Relaxed structures: amorphous Sc0.9Sr0.1O1.24N0.14 on GaN

The learned potential PET-MAD made the insulator by melting and quenching. DFT then relaxed each cell, the stacks only partly.

A periodic stack with two interfaces, and hydrogen caps where the channel is cut (Ga120H18N128O68Sc44Sr5), relaxed in r2SCAN:
383
Lattice="9.5674 5.5237 0 -9.5674 5.5237 0 0 0 47.0517" pbc="T T T"
Ga 4.764 2.776 0.075
Ga -0.004 5.507 0.424
N 0.002 1.823 0.639
N 3.169 1.843 0.637
N -7.957 4.602 0.633
N -4.789 4.599 0.635
N -1.617 4.58 0.622
N 1.617 4.588 0.624
N 4.779 4.625 0.645
N 0.029 7.372 0.624
N 3.211 7.379 0.649
N 6.384 7.357 0.618
N -1.586 10.101 0.647
N -3.197 7.369 0.657
Ga 0 1.832 2.566
Ga -7.973 4.61 2.57
Ga -4.793 4.601 2.576
Ga -1.626 4.582 2.622
Ga 1.626 4.584 2.621
Ga 4.791 4.609 2.588
Ga 7.976 4.604 2.571
Ga -6.382 7.359 2.582
Ga -3.187 7.37 2.585
Ga 0.003 7.401 2.614
Ga 3.195 7.372 2.582
Ga 6.376 7.361 2.567
N 0 0 3.237
N -4.784 2.762 3.237
N -1.595 2.762 3.237
N 1.595 2.762 3.237
N 4.784 2.762 3.237
N -6.378 5.524 3.237
N -3.189 5.524 3.237
N 0 5.524 3.237
N 3.189 5.524 3.237
N 6.378 5.524 3.237
N -1.595 8.286 3.237
N 1.595 8.286 3.237
Ga 0 0 5.194
Ga -4.784 2.762 5.194
Ga -1.595 2.762 5.194
Ga 1.595 2.762 5.194
Ga 4.784 2.762 5.194
Ga -6.378 5.524 5.194
Ga -3.189 5.524 5.194
Ga 0 5.524 5.194
Ga 3.189 5.524 5.194
Ga 6.378 5.524 5.194
Ga -1.595 8.286 5.194
Ga 1.595 8.286 5.194
N -3.189 1.841 5.835
N 0 1.841 5.835
N 3.189 1.841 5.835
N -7.973 4.603 5.835
N -4.784 4.603 5.835
N -1.595 4.603 5.835
N 1.595 4.603 5.835
N 4.784 4.603 5.835
N 7.973 4.603 5.835
N -3.189 7.365 5.835
N 0 7.365 5.835
N 3.189 7.365 5.835
Ga -3.189 1.841 7.792
Ga 0 1.841 7.792
Ga 3.189 1.841 7.792
Ga -7.973 4.603 7.792
Ga -4.784 4.603 7.792
Ga -1.595 4.603 7.792
Ga 1.595 4.603 7.792
Ga 4.784 4.603 7.792
Ga 7.973 4.603 7.792
Ga -3.189 7.365 7.792
Ga 0 7.365 7.792
Ga 3.189 7.365 7.792
N 0 0 8.432
N -4.784 2.762 8.432
N -1.595 2.762 8.432
N 1.595 2.762 8.432
N 4.784 2.762 8.432
N -6.378 5.524 8.432
N -3.189 5.524 8.432
N 0 5.524 8.432
N 3.189 5.524 8.432
N 6.378 5.524 8.432
N -1.595 8.286 8.432
N 1.595 8.286 8.432
Ga 0 0 10.389
Ga -4.784 2.762 10.389
Ga -1.595 2.762 10.389
Ga 1.595 2.762 10.389
Ga 4.784 2.762 10.389
Ga -6.378 5.524 10.389
Ga -3.189 5.524 10.389
Ga 0 5.524 10.389
Ga 3.189 5.524 10.389
Ga 6.378 5.524 10.389
Ga -1.595 8.286 10.389
Ga 1.595 8.286 10.389
N -3.189 1.841 11.029
N 0 1.841 11.029
N 3.189 1.841 11.029
N -7.973 4.603 11.029
N -4.784 4.603 11.029
N -1.595 4.603 11.029
N 1.595 4.603 11.029
N 4.784 4.603 11.029
N 7.973 4.603 11.029
N -3.189 7.365 11.029
N 0 7.365 11.029
N 3.189 7.365 11.029
H -3.189 1.841 12.049
H 0 1.841 12.049
H 3.189 1.841 12.049
H -7.973 4.603 12.049
H -1.595 4.603 12.049
H 4.784 4.603 12.049
H -3.189 7.365 12.049
H 0 7.365 12.049
H 3.189 7.365 12.049
H -3.189 1.841 16.009
H 0 1.841 16.009
H 3.189 1.841 16.009
H -7.973 4.603 16.009
H -1.595 4.603 16.009
H 4.784 4.603 16.009
H -3.189 7.365 16.009
H 0 7.365 16.009
H 3.189 7.365 16.009
N -3.189 1.841 17.029
N 0 1.841 17.029
N 3.189 1.841 17.029
N -7.973 4.603 17.029
N -4.784 4.603 17.029
N -1.595 4.603 17.029
N 1.595 4.603 17.029
N 4.784 4.603 17.029
N 7.973 4.603 17.029
N -3.189 7.365 17.029
N 0 7.365 17.029
N 3.189 7.365 17.029
Ga 0 0 17.669
Ga -4.784 2.762 17.669
Ga -1.595 2.762 17.669
Ga 1.595 2.762 17.669
Ga 4.784 2.762 17.669
Ga -6.378 5.524 17.669
Ga -3.189 5.524 17.669
Ga 0 5.524 17.669
Ga 3.189 5.524 17.669
Ga 6.378 5.524 17.669
Ga -1.595 8.286 17.669
Ga 1.595 8.286 17.669
N 0 0 19.626
N -4.784 2.762 19.626
N -1.595 2.762 19.626
N 1.595 2.762 19.626
N 4.784 2.762 19.626
N -6.378 5.524 19.626
N -3.189 5.524 19.626
N 0 5.524 19.626
N 3.189 5.524 19.626
N 6.378 5.524 19.626
N -1.595 8.286 19.626
N 1.595 8.286 19.626
Ga -3.189 1.841 20.266
Ga 0 1.841 20.266
Ga 3.189 1.841 20.266
Ga -7.973 4.603 20.266
Ga -4.784 4.603 20.266
Ga -1.595 4.603 20.266
Ga 1.595 4.603 20.266
Ga 4.784 4.603 20.266
Ga 7.973 4.603 20.266
Ga -3.189 7.365 20.266
Ga 0 7.365 20.266
Ga 3.189 7.365 20.266
N -3.189 1.841 22.223
N 0 1.841 22.223
N 3.189 1.841 22.223
N -7.973 4.603 22.223
N -4.784 4.603 22.223
N -1.595 4.603 22.223
N 1.595 4.603 22.223
N 4.784 4.603 22.223
N 7.973 4.603 22.223
N -3.189 7.365 22.223
N 0 7.365 22.223
N 3.189 7.365 22.223
Ga 0 0 22.863
Ga -4.784 2.762 22.863
Ga -1.595 2.762 22.863
Ga 1.595 2.762 22.863
Ga 4.784 2.762 22.863
Ga -6.378 5.524 22.863
Ga -3.189 5.524 22.863
Ga 0 5.524 22.863
Ga 3.189 5.524 22.863
Ga 6.378 5.524 22.863
Ga -1.595 8.286 22.863
Ga 1.595 8.286 22.863
N 0 0 24.82
N -4.784 2.762 24.82
N -1.595 2.762 24.82
N 1.595 2.762 24.82
N 4.784 2.762 24.82
N -6.378 5.524 24.82
N -3.189 5.524 24.82
N 0 5.524 24.82
N 3.189 5.524 24.82
N 6.378 5.524 24.82
N -1.595 8.286 24.82
N 1.595 8.286 24.82
Ga -7.965 4.632 25.439
Ga -0.019 7.349 25.429
Ga 3.213 7.351 25.447
Ga -3.188 1.851 25.471
Ga 0.004 1.851 25.467
Ga -4.788 4.609 25.5
Ga -1.597 4.607 25.472
Ga 1.597 4.599 25.5
Ga 4.78 4.595 25.47
Ga 7.97 4.608 25.472
Ga -6.383 7.36 25.493
Ga -3.197 7.364 25.466
N 0.012 1.85 27.406
N -3.199 1.877 27.412
N -7.964 4.62 27.407
N -4.79 4.615 27.448
N -1.591 4.626 27.402
N 4.767 4.593 27.406
N 7.963 4.62 27.429
N -6.393 7.342 27.425
N -3.189 7.376 27.407
N -0.006 7.352 27.404
N 3.198 7.359 27.446
N 1.604 4.601 27.46
Ga 1.587 8.294 27.706
Ga 0.009 0.023 28.034
Ga -1.576 2.773 28.045
Ga 6.331 5.559 28.008
Ga -1.604 8.286 28.03
Ga 1.603 2.742 28.106
Ga -4.781 2.787 28.118
Ga -3.184 5.54 28.053
Ga 0.005 5.505 28.111
Ga 3.199 5.509 28.129
Ga -4.796 8.269 28.066
Ga -6.368 5.53 28.226
O 6.314 5.625 29.84
O -1.483 2.94 29.856
O -3.17 5.614 29.917
O -0.042 5.559 29.937
O -4.938 8.117 29.882
O -1.501 8.298 29.872
O 0.013 11.035 29.877
O 1.572 2.729 29.975
O 3.385 5.492 29.956
O 4.756 8.276 29.972
N -6.471 5.414 30.09
Sc 7.87 4.673 30.584
Sc -3.049 3.672 30.924
Sc 3.335 3.728 30.98
Sc -1.494 6.592 31.02
Sc 0.024 3.735 31.067
Sc -8.113 6.281 31.115
Sc -4.75 6.465 31.106
Sc 4.912 6.296 31.208
Sc -6.228 3.767 31.325
O -1.55 4.652 31.965
O -3.189 2.052 32.147
O 3.213 1.929 32.221
O -4.604 4.5 32.152
O 4.702 4.53 32.236
O 1.672 4.414 32.33
O -3.215 7.214 32.293
O -0.054 7.29 32.44
O 3.449 7.426 32.362
O 0.225 2.06 32.473
O -7.83 4.624 32.48
N 8.138 4.93 32.523
Sc 1.733 6.381 32.845
Sc 0.027 9.237 33.047
Sc -1.663 1.217 33.302
Sc 1.961 2.722 33.543
Sc -4.457 2.888 33.704
Sc -4.228 8.438 33.675
Sr -2.137 5.695 34.01
O 5.848 6.809 34.592
O 3.52 3.446 34.739
O -5.866 3.776 34.843
O 1.686 6.539 34.763
O -3.149 3.803 35.043
Sc -7.414 4.902 35.049
O -2.866 9.02 35.026
O 0.382 9.42 35.024
O 1.762 1.392 35.105
N -4.362 6.672 35.192
O -1.122 1.059 35.305
Sr 3.931 5.725 35.587
Sc 0.439 7.606 35.994
Sc 7.835 4.768 36.077
O -1.084 6.379 36.079
Sc -4.495 4.811 36.171
Sc -6.017 7.528 36.182
Sc -2.799 2.125 36.293
Sc -2.92 7.533 36.544
Sc 0.331 1.728 36.741
O -6.48 5.271 36.971
O 6.414 5.759 37.147
O -1.14 2.946 37.207
O -1.261 8.742 37.266
O -4.596 2.681 37.422
O -3.237 5.716 37.637
O 1.55 7.94 37.614
O -4.663 8.078 37.675
O 2.074 2.354 37.754
O -9.241 5.642 37.831
O 3.33 5.487 37.907
Sr -1.095 5.015 38.117
Sc 3.304 8.952 38.264
Sc 5.201 6.162 38.719
Sc -0.109 9.43 38.825
Sc 3.315 3.683 38.972
Sc -7.255 6.075 38.955
Sc 1.85 6.466 39.079
Sc -4.291 6.582 39.105
O -5.387 4.92 39.312
O 1.676 9.865 39.754
O 3.254 7.531 39.92
O -5.983 7.419 40.05
O 1.92 4.755 40.069
O 6.351 6.983 40.075
O 0.15 7.525 40.053
N 4.828 4.559 40.302
O -1.516 9.861 40.253
O -3.067 7.141 40.566
Sr -4.413 3.305 40.984
Sc -1.436 8.228 41.216
Sc 6.568 5.54 41.355
Sc 1.758 8.522 41.44
Sc -4.654 8.207 41.521
Sc 3.305 5.349 41.601
O 1.994 6.709 42.492
O 0.037 8.879 42.699
O -3.003 9.001 42.719
N -6.393 3.729 42.795
O 3.553 3.67 42.805
N 4.888 6.311 42.832
O 7.883 6.298 42.949
O -3.306 3.661 42.985
O -4.778 6.666 43.034
O 1.581 0.957 43.085
Sc -4.702 4.686 43.934
Sc 3.358 7.466 43.906
Sc -3.094 1.942 43.969
Sc 3.025 1.953 43.979
Sc -7.862 4.634 44.039
Sc -0.041 1.619 44.103
Sr 0.239 6.775 44.141
Sc -1.475 9.932 44.054
Sc 4.717 4.76 44.221
Sc -3.356 7.426 44.347
N -1.605 8.132 45.103
N 0.01 10.914 45.11
O -1.533 2.606 45.175
O 1.504 2.702 45.159
O -4.709 2.823 45.159
O 6.414 5.433 45.181
O -6.357 5.578 45.158
O -3.34 5.63 45.224
O 3.238 5.691 45.197
O 1.777 8.272 45.175
O 4.683 2.853 45.259
Ga -1.604 8.281 46.949
Ga -1.578 2.715 46.991
Ga 1.57 2.731 46.986
Ga -4.767 2.766 47.014
Ga -6.376 5.53 47.02
Ga -3.216 5.537 47.043
Ga 6.411 5.503 47.038
Ga 3.203 5.562 47.03
Ga 1.648 8.309 47.017
Ga -0.001 11.014 46.967

A periodic stack with two interfaces, and hydrogen caps where the channel is cut (Ga120H18N128O68Sc44Sr5), relaxed in r2SCAN:
383
Lattice="9.5674 5.5237 0 -9.5674 5.5237 0 0 0 47.0816" pbc="T T T"
Ga 3.193 5.5 0.036
Ga -0.024 5.517 0.315
Ga 4.778 8.274 0.337
N -3.179 1.84 0.644
N -0.017 1.84 0.649
N -4.788 4.607 0.629
N 1.579 4.584 0.645
N -6.394 7.339 0.617
N -3.209 7.371 0.627
N -0.039 7.376 0.6
N -1.595 10.107 0.642
N -1.635 4.617 0.656
N 4.787 4.589 0.653
N 3.181 7.344 0.686
N 1.581 10.091 0.657
Ga 0.003 1.833 2.568
Ga 3.19 1.841 2.564
Ga -7.981 4.609 2.575
Ga -4.787 4.629 2.609
Ga -1.618 4.596 2.614
Ga 1.605 4.585 2.617
Ga 4.794 4.594 2.583
Ga -3.189 7.376 2.559
Ga -0.014 7.392 2.593
Ga 3.172 7.357 2.637
Ga 6.399 7.351 2.617
Ga -1.587 10.123 2.56
N 0 0 3.237
N -4.784 2.762 3.237
N -1.595 2.762 3.237
N 1.595 2.762 3.237
N 4.784 2.762 3.237
N -6.378 5.524 3.237
N -3.189 5.524 3.237
N 0 5.524 3.237
N 3.189 5.524 3.237
N 6.378 5.524 3.237
N -1.595 8.286 3.237
N 1.595 8.286 3.237
Ga 0 0 5.194
Ga -4.784 2.762 5.194
Ga -1.595 2.762 5.194
Ga 1.595 2.762 5.194
Ga 4.784 2.762 5.194
Ga -6.378 5.524 5.194
Ga -3.189 5.524 5.194
Ga 0 5.524 5.194
Ga 3.189 5.524 5.194
Ga 6.378 5.524 5.194
Ga -1.595 8.286 5.194
Ga 1.595 8.286 5.194
N -3.189 1.841 5.835
N 0 1.841 5.835
N 3.189 1.841 5.835
N -7.973 4.603 5.835
N -4.784 4.603 5.835
N -1.595 4.603 5.835
N 1.595 4.603 5.835
N 4.784 4.603 5.835
N 7.973 4.603 5.835
N -3.189 7.365 5.835
N 0 7.365 5.835
N 3.189 7.365 5.835
Ga -3.189 1.841 7.792
Ga 0 1.841 7.792
Ga 3.189 1.841 7.792
Ga -7.973 4.603 7.792
Ga -4.784 4.603 7.792
Ga -1.595 4.603 7.792
Ga 1.595 4.603 7.792
Ga 4.784 4.603 7.792
Ga 7.973 4.603 7.792
Ga -3.189 7.365 7.792
Ga 0 7.365 7.792
Ga 3.189 7.365 7.792
N 0 0 8.432
N -4.784 2.762 8.432
N -1.595 2.762 8.432
N 1.595 2.762 8.432
N 4.784 2.762 8.432
N -6.378 5.524 8.432
N -3.189 5.524 8.432
N 0 5.524 8.432
N 3.189 5.524 8.432
N 6.378 5.524 8.432
N -1.595 8.286 8.432
N 1.595 8.286 8.432
Ga 0 0 10.389
Ga -4.784 2.762 10.389
Ga -1.595 2.762 10.389
Ga 1.595 2.762 10.389
Ga 4.784 2.762 10.389
Ga -6.378 5.524 10.389
Ga -3.189 5.524 10.389
Ga 0 5.524 10.389
Ga 3.189 5.524 10.389
Ga 6.378 5.524 10.389
Ga -1.595 8.286 10.389
Ga 1.595 8.286 10.389
N -3.189 1.841 11.029
N 0 1.841 11.029
N 3.189 1.841 11.029
N -7.973 4.603 11.029
N -4.784 4.603 11.029
N -1.595 4.603 11.029
N 1.595 4.603 11.029
N 4.784 4.603 11.029
N 7.973 4.603 11.029
N -3.189 7.365 11.029
N 0 7.365 11.029
N 3.189 7.365 11.029
H -3.189 1.841 12.049
H 0 1.841 12.049
H 3.189 1.841 12.049
H -7.973 4.603 12.049
H -1.595 4.603 12.049
H 4.784 4.603 12.049
H -3.189 7.365 12.049
H 0 7.365 12.049
H 3.189 7.365 12.049
H -3.189 1.841 16.009
H 0 1.841 16.009
H 3.189 1.841 16.009
H -7.973 4.603 16.009
H -1.595 4.603 16.009
H 4.784 4.603 16.009
H -3.189 7.365 16.009
H 0 7.365 16.009
H 3.189 7.365 16.009
N -3.189 1.841 17.029
N 0 1.841 17.029
N 3.189 1.841 17.029
N -7.973 4.603 17.029
N -4.784 4.603 17.029
N -1.595 4.603 17.029
N 1.595 4.603 17.029
N 4.784 4.603 17.029
N 7.973 4.603 17.029
N -3.189 7.365 17.029
N 0 7.365 17.029
N 3.189 7.365 17.029
Ga 0 0 17.669
Ga -4.784 2.762 17.669
Ga -1.595 2.762 17.669
Ga 1.595 2.762 17.669
Ga 4.784 2.762 17.669
Ga -6.378 5.524 17.669
Ga -3.189 5.524 17.669
Ga 0 5.524 17.669
Ga 3.189 5.524 17.669
Ga 6.378 5.524 17.669
Ga -1.595 8.286 17.669
Ga 1.595 8.286 17.669
N 0 0 19.626
N -4.784 2.762 19.626
N -1.595 2.762 19.626
N 1.595 2.762 19.626
N 4.784 2.762 19.626
N -6.378 5.524 19.626
N -3.189 5.524 19.626
N 0 5.524 19.626
N 3.189 5.524 19.626
N 6.378 5.524 19.626
N -1.595 8.286 19.626
N 1.595 8.286 19.626
Ga -3.189 1.841 20.266
Ga 0 1.841 20.266
Ga 3.189 1.841 20.266
Ga -7.973 4.603 20.266
Ga -4.784 4.603 20.266
Ga -1.595 4.603 20.266
Ga 1.595 4.603 20.266
Ga 4.784 4.603 20.266
Ga 7.973 4.603 20.266
Ga -3.189 7.365 20.266
Ga 0 7.365 20.266
Ga 3.189 7.365 20.266
N -3.189 1.841 22.223
N 0 1.841 22.223
N 3.189 1.841 22.223
N -7.973 4.603 22.223
N -4.784 4.603 22.223
N -1.595 4.603 22.223
N 1.595 4.603 22.223
N 4.784 4.603 22.223
N 7.973 4.603 22.223
N -3.189 7.365 22.223
N 0 7.365 22.223
N 3.189 7.365 22.223
Ga 0 0 22.863
Ga -4.784 2.762 22.863
Ga -1.595 2.762 22.863
Ga 1.595 2.762 22.863
Ga 4.784 2.762 22.863
Ga -6.378 5.524 22.863
Ga -3.189 5.524 22.863
Ga 0 5.524 22.863
Ga 3.189 5.524 22.863
Ga 6.378 5.524 22.863
Ga -1.595 8.286 22.863
Ga 1.595 8.286 22.863
N 0 0 24.82
N -4.784 2.762 24.82
N -1.595 2.762 24.82
N 1.595 2.762 24.82
N 4.784 2.762 24.82
N -6.378 5.524 24.82
N -3.189 5.524 24.82
N 0 5.524 24.82
N 3.189 5.524 24.82
N 6.378 5.524 24.82
N -1.595 8.286 24.82
N 1.595 8.286 24.82
Ga 0.001 1.877 25.439
Ga -7.944 4.591 25.441
Ga 7.951 4.595 25.424
Ga -3.198 1.847 25.472
Ga 3.192 1.845 25.49
Ga -4.777 4.6 25.479
Ga -1.594 4.613 25.477
Ga 1.603 4.601 25.501
Ga 4.777 4.607 25.474
Ga -3.199 7.365 25.456
Ga 0.004 7.355 25.465
Ga 3.203 7.359 25.483
N -3.2 1.849 27.396
N 0 1.875 27.41
N -4.771 4.61 27.413
N -1.587 4.626 27.417
N 4.791 4.626 27.405
N 7.977 4.612 27.396
N 0.016 7.34 27.399
N -6.368 7.365 27.434
N -3.201 7.388 27.372
N 3.214 7.366 27.415
N -7.945 4.601 27.451
N 1.622 4.57 27.459
Ga 0.012 0.023 27.68
Ga 6.372 5.543 28.044
Ga 1.604 8.239 28.03
Ga -1.6 8.268 28.013
Ga -4.769 2.778 28.12
Ga -1.631 2.789 28.058
Ga 4.807 2.793 28.056
Ga -6.319 5.546 28.098
Ga 0.03 5.488 28.067
Ga 3.21 5.53 28.125
Ga -3.194 5.555 28.053
Ga 1.614 2.735 28.165
O -1.735 2.73 29.849
O -1.554 8.254 29.795
O 4.647 2.982 29.87
O 0.104 5.473 29.948
O 6.366 5.566 29.882
O -3.133 5.776 29.855
O 1.736 8.184 29.872
O 1.574 2.418 29.972
O -4.735 2.915 29.956
O -6.218 5.529 29.965
O 3.191 5.598 29.96
Sc -1.415 6.526 30.769
Sc 3.321 1.985 30.904
Sc 6.457 7.273 30.921
Sc 3.065 9.275 30.877
Sc 1.653 6.484 30.995
Sc 4.804 4.738 31.074
Sr -0.962 9.847 31.428
Sr -0.151 3.146 31.488
Sc -3.976 5.186 31.563
O -0.084 7.4 31.939
O -1.633 1.126 32.283
O 3.403 3.739 32.276
O -2.077 5.134 32.261
O 5.237 6.405 32.3
O -5.109 3.746 32.395
O 6.23 3.913 32.391
O 1.774 9.834 32.431
N -5.207 6.569 32.518
N 2.456 6.81 32.932
Sc 4.896 2.85 33.49
Sc 0.858 8.212 33.519
Sc -6.367 5.223 33.596
Sc 4.27 7.613 33.588
O 0.503 4.182 33.69
Sc 6.929 5.508 33.76
Sc 2.354 4.888 33.885
O -0.899 9.433 34.038
Sc -1.298 5.222 34.115
O -0.208 6.81 34.768
O 3.518 3.468 34.914
O -2.965 6.433 34.859
O 5.524 6.635 34.899
O -5.297 4.023 34.993
O 6.091 3.93 35.065
O -7.274 6.25 35.081
Sc -1.928 8.113 35.225
O -2.066 3.789 35.321
Sr 0.311 2.42 35.405
O 8.181 6.193 35.44
O 1.459 8.86 35.425
O 2.665 5.791 35.847
Sc -3.826 4.988 35.986
Sc 4.67 5.042 36.094
Sc -0.089 10.168 36.076
Sc -2.705 2.007 36.253
Sc 3.303 2.08 36.44
Sc 1.027 6.914 36.353
Sc -6.773 4.473 36.492
O -5.279 5.952 37.006
O -0.976 8.542 36.961
O 1.697 2.695 37.42
O 4.392 3.596 37.489
O -3.431 3.719 37.621
N -8.406 5.229 37.604
O 5.666 6.413 37.557
O -1.166 2.198 37.738
N -0.077 5.737 37.709
O 3.039 8.475 37.868
Sc -1.471 4.166 38.288
Sc 0.736 1.403 38.673
Sr 2.276 4.648 38.678
Sc 4.837 8.093 38.696
Sc -0.919 7.301 38.778
Sc 7.12 6.057 39.036
O -2.829 6.807 39.02
Sc -4.034 8.411 38.955
Sc -7.312 4.348 39.373
O 6.742 4.241 39.675
O -0.812 1.067 40.145
O -5.464 3.663 40.241
O -1.668 4.032 40.244
N -7.518 6.237 40.183
O 0.666 9.293 40.342
O 4.255 3.374 40.399
O -0.056 6.618 40.447
N 5.827 6.895 40.398
O 1.375 3.65 40.665
Sr -3.806 5.464 40.948
Sc 2.708 2.227 41.307
Sc 5.411 4.838 41.347
Sc -1.975 2.31 41.474
Sc -0.018 4.842 41.481
Sc -9.222 5.56 41.475
Sc 0.632 7.897 41.819
Sc 4.459 7.869 41.839
O -3.536 3.333 42.58
N 4.179 5.911 42.696
O -2.313 6.042 42.746
O -5.21 7.112 42.722
O 2.535 8.365 42.688
O -1.281 0.808 42.758
O -0.768 3.456 42.797
O 1.56 1.177 42.91
O 0.862 6.097 42.869
O 0.002 9.482 42.896
O 6.248 3.877 42.976
Sc 2.453 6.628 43.825
Sc -2.333 4.338 43.851
Sc -3.278 7.37 43.872
Sc 7.98 4.68 44.049
Sc -0.076 1.927 44.124
Sc 1.563 9.819 44.232
Sc 4.852 4.757 44.3
Sc -6.45 7.114 44.282
O -1.872 8.356 45.125
N 0.025 11.003 45.143
O 1.589 2.657 45.206
O 4.661 2.76 45.193
O -6.48 5.361 45.22
O -3.228 5.636 45.201
O -1.515 2.989 45.266
O 3.244 5.498 45.325
O 6.402 5.532 45.259
O 1.749 8.123 45.271
Ga -1.656 8.306 46.934
Ga 1.565 2.728 47.022
Ga -1.582 2.769 47.05
Ga -3.21 5.562 47.004
Ga -0.011 11.037 46.98
Ga 4.766 2.751 47.051
Ga -6.423 5.481 47.06
Ga 6.401 5.505 47.074
Ga 1.591 8.266 47.071
